Relaxed structures: P-3m1 Sc2C(0001) on I4/m Nb5Se4(110)

7 cells of Sc2C(0001) on 3 of Nb5Se4(110), with [11-20] along [001]; the film is strained by +4.3% and +3.7% in the plane and −1.2% along its normal. The learned potential PET-MAD placed the film on the substrate, for up to three pairs of terminations. DFT then relaxed up to 6 Å on each side of the interface, with the rest of the substrate held and the rest of the film rigid, and the same atoms of each slab alone.

The interface (21 C, 30 Nb, 42 Sc and 24 Se atoms), relaxed in r2SCAN+rVV10:
117
Lattice="3.4443 0 0 -1.7221 21.01 0 0 0 40.32" pbc="T T F"
Se 0 5.51 6.603
Se 1.722 12.514 6.603
Se 0 19.517 6.603
Nb 0 0.494 7.033
Nb 1.722 7.498 7.033
Nb 0 14.501 7.033
Se 1.724 2.446 7.298
Se 0.002 9.45 7.298
Se 1.724 16.453 7.298
Nb 1.723 4.702 8.547
Nb 0.001 11.705 8.547
Nb 1.723 18.709 8.547
Nb 0.001 6.944 9.016
Nb 1.723 13.947 9.016
Nb 0.001 20.951 9.016
Nb 0 2.243 9.398
Nb 1.722 9.246 9.398
Nb 0 16.25 9.398
Se 0 4.592 10.591
Se 1.722 11.595 10.591
Se 0 18.599 10.591
Nb 1.722 6.522 11.215
Nb 0 13.525 11.215
Nb 1.722 20.529 11.215
Se 1.722 1.567 11.343
Se 0 8.57 11.343
Se 1.722 15.573 11.343
Se 1.722 5.437 13.584
Se 0 12.44 13.584
Se 1.722 19.443 13.584
Nb 1.722 0.481 13.711
Nb 0 7.485 13.711
Nb 1.722 14.488 13.711
Se 0 2.484 14.225
Se 1.722 9.458 14.363
Se 0 16.463 14.41
Nb 0 4.799 15.605
Nb 1.722 11.778 15.704
Nb 0 18.817 15.716
Nb 0 0.086 15.816
Nb 1.722 7.098 15.889
Nb 0 14.12 15.888
Nb 1.722 2.307 16.227
Nb 0 9.309 16.373
Nb 1.722 16.372 16.461
Se 1.722 4.394 17.807
Nb 0 6.335 17.942
Nb 0 20.482 17.899
Nb 1.722 13.448 17.954
Se 0 1.542 18.125
Se 0 11.446 18.075
Se 1.722 8.369 18.411
Se 0 15.428 18.442
Se 1.722 18.477 18.364
Sc 1.722 10.412 20.47
Sc -0.001 13.311 20.491
Sc 1.722 16.321 20.49
Sc 1.722 4.386 20.566
Sc -0.001 7.422 20.626
Sc 0 19.27 20.64
Sc 0 1.22 20.706
C 1.722 2.337 21.723
C 0 5.374 21.707
C -0.001 11.336 21.691
C 1.722 14.346 21.733
C 0 17.281 21.732
C 1.722 8.406 21.768
C 1.723 20.254 21.858
Sc -0.001 3.341 22.934
Sc -0.001 9.409 22.918
Sc 1.721 12.375 22.877
Sc -0.001 15.308 22.892
Sc 1.721 0.262 23.04
Sc 1.721 6.39 22.955
Sc 1.721 18.231 22.966
Sc -0.033 1.473 26.134
Sc 1.689 4.475 26.134
Sc -0.033 7.476 26.134
Sc 1.689 10.477 26.134
Sc -0.033 13.479 26.134
Sc 1.689 16.48 26.134
Sc -0.033 19.482 26.134
C 1.69 2.475 27.339
C -0.032 5.477 27.339
C 1.69 8.478 27.339
C -0.032 11.479 27.339
C 1.69 14.481 27.339
C -0.032 17.482 27.339
C 1.69 20.484 27.339
Sc 1.687 0.472 28.542
Sc -0.035 3.474 28.542
Sc 1.687 6.475 28.542
Sc -0.035 9.477 28.542
Sc 1.687 12.478 28.542
Sc -0.035 15.48 28.542
Sc 1.687 18.481 28.542
Sc -0.028 1.486 31.561
Sc 1.694 4.487 31.561
Sc -0.028 7.489 31.561
Sc 1.695 10.49 31.561
Sc -0.028 13.492 31.561
Sc 1.694 16.493 31.561
Sc -0.028 19.494 31.561
C 1.692 2.489 32.81
C -0.03 5.49 32.81
C 1.692 8.491 32.81
C -0.03 11.493 32.81
C 1.692 14.494 32.81
C -0.03 17.496 32.81
C 1.692 20.497 32.81
Sc 1.691 0.486 33.91
Sc -0.031 3.488 33.91
Sc 1.691 6.489 33.91
Sc -0.031 9.491 33.91
Sc 1.691 12.492 33.91
Sc -0.031 15.494 33.91
Sc 1.691 18.495 33.91

The strained slab of P-3m1 Sc2C(0001) alone (21 C and 42 Sc atoms), relaxed in r2SCAN+rVV10:
63
Lattice="3.4443 0 0 -1.7221 21.01 0 0 0 26.88" pbc="T T F"
Sc -0.008 1.377 6.821
Sc 1.714 4.379 6.821
Sc -0.008 7.38 6.821
Sc 1.714 10.382 6.821
Sc -0.008 13.383 6.821
Sc 1.714 16.384 6.821
Sc -0.008 19.386 6.821
C 1.714 2.383 7.828
C -0.008 5.384 7.828
C 1.714 8.386 7.828
C -0.008 11.387 7.828
C 1.714 14.389 7.828
C -0.008 17.39 7.828
C 1.714 20.392 7.828
Sc 1.714 0.377 9.157
Sc -0.008 3.378 9.157
Sc 1.714 6.379 9.157
Sc -0.008 9.381 9.157
Sc 1.714 12.382 9.157
Sc -0.008 15.384 9.157
Sc 1.714 18.385 9.157
Sc -0.011 1.398 12.243
Sc 1.711 4.399 12.243
Sc -0.011 7.401 12.243
Sc 1.711 10.402 12.243
Sc -0.011 13.403 12.243
Sc 1.711 16.405 12.243
Sc -0.011 19.406 12.243
C 1.711 2.4 13.448
C -0.011 5.401 13.448
C 1.711 8.403 13.448
C -0.011 11.404 13.448
C 1.711 14.405 13.448
C -0.011 17.407 13.448
C 1.711 20.408 13.448
Sc 1.709 0.397 14.651
Sc -0.014 3.398 14.651
Sc 1.709 6.4 14.651
Sc -0.014 9.401 14.651
Sc 1.708 12.403 14.651
Sc -0.014 15.404 14.651
Sc 1.708 18.406 14.651
Sc -0.006 1.41 17.67
Sc 1.716 4.412 17.67
Sc -0.006 7.413 17.67
Sc 1.716 10.415 17.67
Sc -0.006 13.416 17.67
Sc 1.716 16.418 17.67
Sc -0.006 19.419 17.67
C 1.714 2.413 18.919
C -0.009 5.415 18.919
C 1.714 8.416 18.919
C -0.009 11.417 18.919
C 1.714 14.419 18.919
C -0.009 17.42 18.919
C 1.713 20.422 18.919
Sc 1.712 0.411 20.019
Sc -0.01 3.413 20.019
Sc 1.713 6.414 20.019
Sc -0.01 9.415 20.019
Sc 1.713 12.417 20.019
Sc -0.01 15.418 20.019
Sc 1.712 18.42 20.019
